Relaxed surfaces of K2SnPbIBrCl4 (P-1)

Miller indices refer to the conventional cell with roughly a = 7.3 Å, b = 7.9 Å, c = 11.6 Å, alpha = 90.0°, beta = 91.0°, gamma = 90.0°. A slab's termination, or an adsorbate's site, needn't be the most stable one. Unless it was free, the lattice is the bulk crystal's, which may come from another functional.

A (01-1) slab (8 Br, 32 Cl, 8 I, 16 K, 8 Pb and 8 Sn atoms), relaxed in r2SCAN+rVV10 with the first 36 atoms held:
80
Lattice="13.9748 0 0 -0.1722 14.6131 0 0 0 28.5323" pbc="T T F"
Cl 3.247 5.911 11.879
Cl 3.161 13.217 11.879
K 0.487 4.355 12.08
K 0.401 11.661 12.08
Br 7.359 4.425 12.379
Br 7.273 11.731 12.379
Cl 9.787 1.296 12.605
Cl 9.701 8.603 12.605
Cl 11.488 4.994 12.802
Cl 11.402 12.301 12.802
I 0.037 1.097 12.941
I -0.049 8.403 12.941
K 6.866 0.347 13.063
K 6.78 7.653 13.063
Cl 4.141 2.115 13.428
Cl 4.055 9.422 13.428
Sn 9.535 3.559 14.266
Sn 2.504 7.212 14.266
Sn 9.449 10.865 14.266
Sn 2.418 14.519 14.266
Cl 0.954 5.002 15.104
Cl 0.868 12.309 15.104
K 12.204 6.771 15.469
K 12.118 14.077 15.469
I 5.058 6.021 15.592
I 4.972 13.328 15.592
Cl 7.582 2.124 15.73
Cl 7.496 9.43 15.73
Cl 9.282 5.822 15.927
Cl 9.196 13.128 15.927
Br 11.711 2.693 16.153
Br 11.625 9.999 16.153
K 4.608 2.763 16.453
K 4.522 10.069 16.453
Cl 1.848 1.207 16.654
Cl 1.762 8.514 16.654
Sn 6.822 0.258 7.898
Sn 6.736 7.564 7.898
I 9.305 6.451 8.454
I 9.219 13.758 8.454
Cl 5.312 5.691 8.766
Cl 5.226 12.998 8.766
K 2.354 7.006 9.141
K 2.268 14.313 9.141
Cl 12.377 2.363 9.531
Cl 13.637 5.892 9.509
Cl 12.291 9.669 9.531
Cl 13.551 13.199 9.509
Br 2.444 2.877 9.59
Br 2.358 10.184 9.59
Cl 6.744 1.548 10.062
Cl 6.658 8.855 10.062
K 9.762 3.523 10.394
K 9.676 10.83 10.394
Pb 11.922 0.106 10.805
Pb 11.836 7.413 10.805
Pb 4.686 3.652 11.113
Pb 4.6 10.958 11.113
Pb 0.191 3.523 17.531
Pb 7.476 7.216 17.498
Pb 0.105 10.83 17.531
Pb 7.39 14.523 17.498
Cl 12.876 5.81 18.345
Cl 12.79 13.116 18.345
Cl 6.968 4.257 18.715
Cl 6.881 11.564 18.715
K 10.396 3.989 18.898
K 10.31 11.296 18.898
Br 3.169 4.454 19.099
Br 3.083 11.76 19.099
Cl 5.018 1.238 19.214
Cl 4.932 8.544 19.214
K 1.389 0.048 19.409
K 1.303 7.355 19.409
I 9.579 0.55 19.632
I 9.493 7.856 19.632
Cl 13.352 2.333 19.807
Cl 13.265 9.639 19.807
Sn 5.302 3.441 20.388
Sn 5.216 10.748 20.388

A (011) slab (8 Br, 32 Cl, 8 I, 16 K, 8 Pb and 8 Sn atoms), relaxed in r2SCAN+rVV10 with the first 36 atoms held:
80
Lattice="13.9699 0 0 -0.2613 14.6117 0 0 0 28.538" pbc="T T F"
Cl 3.673 5.09 11.897
Cl 3.543 12.395 11.897
K 6.392 6.907 12.201
K 6.261 14.213 12.201
I 13.442 6.16 12.402
I 13.311 13.466 12.402
Cl 11.146 2.223 12.494
Cl 11.015 9.529 12.494
Cl 9.324 5.997 12.709
Cl 9.193 13.303 12.709
Br 6.899 2.843 12.957
Br 6.769 10.149 12.957
K 0.149 2.919 13.175
K 0.018 10.225 13.175
Cl 2.91 1.398 13.443
Cl 2.779 8.704 13.443
Sn 11.378 0.036 14.269
Sn 4.328 3.689 14.269
Sn 11.248 7.342 14.269
Sn 4.198 10.995 14.269
Cl 5.746 5.98 15.095
Cl 5.616 13.286 15.095
K 8.508 4.459 15.363
K 8.377 11.765 15.363
Br 1.757 4.535 15.581
Br 1.626 11.84 15.581
Cl 13.302 1.381 15.829
Cl 13.172 8.687 15.829
Cl 11.481 5.154 16.044
Cl 11.35 12.46 16.044
I 9.185 1.218 16.136
I 9.054 8.524 16.136
K 2.265 0.471 16.337
K 2.134 7.777 16.337
Cl 4.983 2.288 16.641
Cl 4.852 9.594 16.641
Sn 13.846 3.4 8.011
Sn 13.716 10.706 8.011
Br 11.552 4.408 8.829
Cl 1.395 5.241 8.805
Br 11.421 11.714 8.829
Cl 1.264 12.547 8.805
K 4.479 4.308 9
K 4.348 11.614 9
I 4.506 0.822 9.152
I 4.375 8.128 9.152
Cl 7.212 5.149 9.631
Cl 7.081 12.454 9.631
Cl 8.37 1.278 9.673
Cl 8.239 8.584 9.673
Cl 0.138 1.989 10.079
Cl 0.008 9.295 10.079
K 11.028 0.039 10.27
K 10.898 7.345 10.27
Pb 8.921 3.531 10.918
Pb 8.791 10.837 10.918
Pb 2.157 7.255 11.042
Pb 2.026 14.561 11.042
Pb 13.518 3.702 17.383
Pb 13.388 11.007 17.383
Pb 6.598 0.022 17.72
Pb 6.467 7.327 17.72
Cl 7.971 5.086 18.362
Cl 7.84 12.392 18.362
Cl 13.809 6.484 18.622
Cl 13.678 13.79 18.622
Cl 1.936 2.482 18.736
Cl 1.806 9.788 18.736
K 10.376 7.044 18.917
K 10.246 14.35 18.917
K 5.538 3.47 19.407
I 3.727 6.562 19.432
K 5.407 10.776 19.407
I 3.596 13.868 19.432
Cl 7.711 1.299 19.822
Cl 7.581 8.605 19.822
Br 12.53 2.213 19.979
Br 12.4 9.519 19.979
Sn 0.97 0.76 20.316
Sn 0.84 8.066 20.316

A (10-1) slab (4 Br, 16 Cl, 4 I, 8 K, 4 Pb and 4 Sn atoms), relaxed in r2SCAN+rVV10 with the first 14 atoms held:
40
Lattice="7.8366 0 0 0.0441 13.5712 0 0 0 27.3125" pbc="T T F"
Sn 0.02 1.911 11.757
Sn 3.96 8.697 11.757
Cl 2.345 3.333 12.527
Cl 1.583 10.018 12.499
K 3.317 12.674 12.645
K 0.561 6.058 12.94
Cl 5.55 10.55 13.181
Cl 6.367 3.736 13.305
Br 0.415 13.518 14.007
I 3.639 6.912 14.288
Pb 3.958 3.823 14.871
Pb 0.062 10.608 14.871
I 4.277 0.734 15.454
Br 7.545 7.699 15.735
I 3.4 3.174 7.824
Br 0.423 9.479 8.214
Pb 3.795 0.336 8.575
Pb 0.203 6.819 8.732
I 4.168 10.626 9.409
Br 7.577 3.746 9.715
Cl 1.59 0.11 10.118
Cl 2.321 6.735 10.393
K 7.323 11.369 10.636
K 4.59 4.478 10.741
Cl 5.283 0.725 10.798
Cl 6.377 7.22 10.837
Cl 2.394 10.898 16.407
Cl 1.636 4.141 16.452
K 7.455 1.799 16.658
K 4.589 8.808 16.971
Cl 5.59 4.498 17.075
Cl 6.436 11.422 17.153
Sn 0.079 6.253 18.054
Sn 3.997 13.038 18.105
Cl 1.837 0.849 18.694
Cl 2.276 7.516 18.677
K 3.393 3.549 18.901
K 0.759 10.238 18.906
Cl 5.471 1.246 19.132
Cl 6.497 8.035 19.304
